Relaxed structures: Fe6GaTl

Biaxial strain was applied to Fe6GaTl in the (001) plane. Positive strain is tensile. The atoms and the rest of the lattice relaxed, so that the only stress is the imposed one.

Fe6GaTl (P4/mmm), spin-polarized, relaxed in PBEsol (VASP):
{"group": "P4/mmm", "cell": {"a": 3.743, "c": 7.214}, "sites": [["Fe", "1a", 0, 0, 0], ["Fe", "1b", 0, 0, 0.5], ["Fe", "4i", 0, 0.5, 0.2332], ["Ga", "1c", 0.5, 0.5, 0], ["Tl", "1d", 0.5, 0.5, 0.5]]}

Fe6GaTl (P4/mmm), spin-polarized, relaxed in LDA (our DFT code):
{"group": "P4/mmm", "cell": {"a": 3.706, "c": 7.086}, "sites": [["Fe", "1a", 0, 0, 0], ["Fe", "1b", 0, 0, 0.5], ["Fe", "4i", 0, 0.5, 0.2327], ["Ga", "1c", 0.5, 0.5, 0], ["Tl", "1d", 0.5, 0.5, 0.5]]}

Fe6GaTl (P4/mmm), -1.5% biaxial strain in the (001) plane, spin-polarized, relaxed in PBEsol (VASP):
{"group": "P4/mmm", "cell": {"a": 3.686, "c": 7.374}, "sites": [["Fe", "1a", 0, 0, 0], ["Fe", "1b", 0, 0, 0.5], ["Fe", "4i", 0, 0.5, 0.2343], ["Ga", "1c", 0.5, 0.5, 0], ["Tl", "1d", 0.5, 0.5, 0.5]]}

Fe6GaTl (P4/mmm), -1.5% biaxial strain in the (001) plane, spin-polarized, relaxed in LDA (our DFT code):
{"group": "P4/mmm", "cell": {"a": 3.65, "c": 7.253}, "sites": [["Fe", "1a", 0, 0, 0], ["Fe", "1b", 0, 0, 0.5], ["Fe", "4i", 0, 0.5, 0.2338], ["Ga", "1c", 0.5, 0.5, 0], ["Tl", "1d", 0.5, 0.5, 0.5]]}

Fe6GaTl (P4/mmm), -1.5% biaxial strain in the (001) plane, spin-polarized, relaxed in r2SCAN (our DFT code):
{"group": "P4/mmm", "cell": {"a": 3.741, "c": 7.479}, "sites": [["Fe", "1a", 0, 0, 0], ["Fe", "1b", 0, 0, 0.5], ["Fe", "4i", 0, 0.5, 0.2342], ["Ga", "1c", 0.5, 0.5, 0], ["Tl", "1d", 0.5, 0.5, 0.5]]}

Fe6GaTl (P4/mmm), -0.75% biaxial strain in the (001) plane, spin-polarized, relaxed in PBEsol (VASP):
{"group": "P4/mmm", "cell": {"a": 3.715, "c": 7.295}, "sites": [["Fe", "1a", 0, 0, 0], ["Fe", "1b", 0, 0, 0.5], ["Fe", "4i", 0, 0.5, 0.2338], ["Ga", "1c", 0.5, 0.5, 0], ["Tl", "1d", 0.5, 0.5, 0.5]]}

Fe6GaTl (P4/mmm), -0.75% biaxial strain in the (001) plane, spin-polarized, relaxed in LDA (our DFT code):
{"group": "P4/mmm", "cell": {"a": 3.678, "c": 7.17}, "sites": [["Fe", "1a", 0, 0, 0], ["Fe", "1b", 0, 0, 0.5], ["Fe", "4i", 0, 0.5, 0.2332], ["Ga", "1c", 0.5, 0.5, 0], ["Tl", "1d", 0.5, 0.5, 0.5]]}

Fe6GaTl (P4/mmm), -0.75% biaxial strain in the (001) plane, spin-polarized, relaxed in r2SCAN (our DFT code):
{"group": "P4/mmm", "cell": {"a": 3.77, "c": 7.4}, "sites": [["Fe", "1a", 0, 0, 0], ["Fe", "1b", 0, 0, 0.5], ["Fe", "4i", 0, 0.5, 0.2337], ["Ga", "1c", 0.5, 0.5, 0], ["Tl", "1d", 0.5, 0.5, 0.5]]}

Fe6GaTl (P4/mmm), +0.75% biaxial strain in the (001) plane, spin-polarized, relaxed in PBEsol (VASP):
{"group": "P4/mmm", "cell": {"a": 3.771, "c": 7.132}, "sites": [["Fe", "1a", 0, 0, 0], ["Fe", "1b", 0, 0, 0.5], ["Fe", "4i", 0, 0.5, 0.2327], ["Ga", "1c", 0.5, 0.5, 0], ["Tl", "1d", 0.5, 0.5, 0.5]]}

Fe6GaTl (P4/mmm), +0.75% biaxial strain in the (001) plane, spin-polarized, relaxed in LDA (our DFT code):
{"group": "P4/mmm", "cell": {"a": 3.733, "c": 7.0}, "sites": [["Fe", "1a", 0, 0, 0], ["Fe", "1b", 0, 0, 0.5], ["Fe", "4i", 0, 0.5, 0.2321], ["Ga", "1c", 0.5, 0.5, 0], ["Tl", "1d", 0.5, 0.5, 0.5]]}

Fe6GaTl (P4/mmm), +0.75% biaxial strain in the (001) plane, spin-polarized, relaxed in r2SCAN (our DFT code):
{"group": "P4/mmm", "cell": {"a": 3.827, "c": 7.25}, "sites": [["Fe", "1a", 0, 0, 0], ["Fe", "1b", 0, 0, 0.5], ["Fe", "4i", 0, 0.5, 0.2328], ["Ga", "1c", 0.5, 0.5, 0], ["Tl", "1d", 0.5, 0.5, 0.5]]}

Fe6GaTl (P4/mmm), +1.5% biaxial strain in the (001) plane, spin-polarized, relaxed in PBEsol (VASP):
{"group": "P4/mmm", "cell": {"a": 3.799, "c": 7.051}, "sites": [["Fe", "1a", 0, 0, 0], ["Fe", "1b", 0, 0, 0.5], ["Fe", "4i", 0, 0.5, 0.2322], ["Ga", "1c", 0.5, 0.5, 0], ["Tl", "1d", 0.5, 0.5, 0.5]]}

Fe6GaTl (P4/mmm), +1.5% biaxial strain in the (001) plane, spin-polarized, relaxed in LDA (our DFT code):
{"group": "P4/mmm", "cell": {"a": 3.761, "c": 6.915}, "sites": [["Fe", "1a", 0, 0, 0], ["Fe", "1b", 0, 0, 0.5], ["Fe", "4i", 0, 0.5, 0.2315], ["Ga", "1c", 0.5, 0.5, 0], ["Tl", "1d", 0.5, 0.5, 0.5]]}

Fe6GaTl (P4/mmm), +1.5% biaxial strain in the (001) plane, spin-polarized, relaxed in r2SCAN (our DFT code):
{"group": "P4/mmm", "cell": {"a": 3.855, "c": 7.17}, "sites": [["Fe", "1a", 0, 0, 0], ["Fe", "1b", 0, 0, 0.5], ["Fe", "4i", 0, 0.5, 0.2327], ["Ga", "1c", 0.5, 0.5, 0], ["Tl", "1d", 0.5, 0.5, 0.5]]}

Fe6GaTl (P4/mmm), +1.5% biaxial strain in the (001) plane, other dimensions held, spin-polarized, relaxed in PBEsol (VASP):
{"group": "P4/mmm", "cell": {"a": 3.799, "c": 7.214}, "sites": [["Fe", "1a", 0, 0, 0], ["Fe", "1b", 0, 0, 0.5], ["Fe", "4i", 0, 0.5, 0.2324], ["Ga", "1c", 0.5, 0.5, 0], ["Tl", "1d", 0.5, 0.5, 0.5]]}

Fe6GaTl (P4/mmm), +1.5% biaxial strain in the (001) plane, other dimensions held, spin-polarized, relaxed in LDA (our DFT code):
{"group": "P4/mmm", "cell": {"a": 3.761, "c": 7.086}, "sites": [["Fe", "1a", 0, 0, 0], ["Fe", "1b", 0, 0, 0.5], ["Fe", "4i", 0, 0.5, 0.2318], ["Ga", "1c", 0.5, 0.5, 0], ["Tl", "1d", 0.5, 0.5, 0.5]]}

Fe6GaTl (P4/mmm), +1.5% biaxial strain in the (001) plane, other dimensions held, spin-polarized, relaxed in r2SCAN (our DFT code):
{"group": "P4/mmm", "cell": {"a": 3.855, "c": 7.327}, "sites": [["Fe", "1a", 0, 0, 0], ["Fe", "1b", 0, 0, 0.5], ["Fe", "4i", 0, 0.5, 0.2325], ["Ga", "1c", 0.5, 0.5, 0], ["Tl", "1d", 0.5, 0.5, 0.5]]}
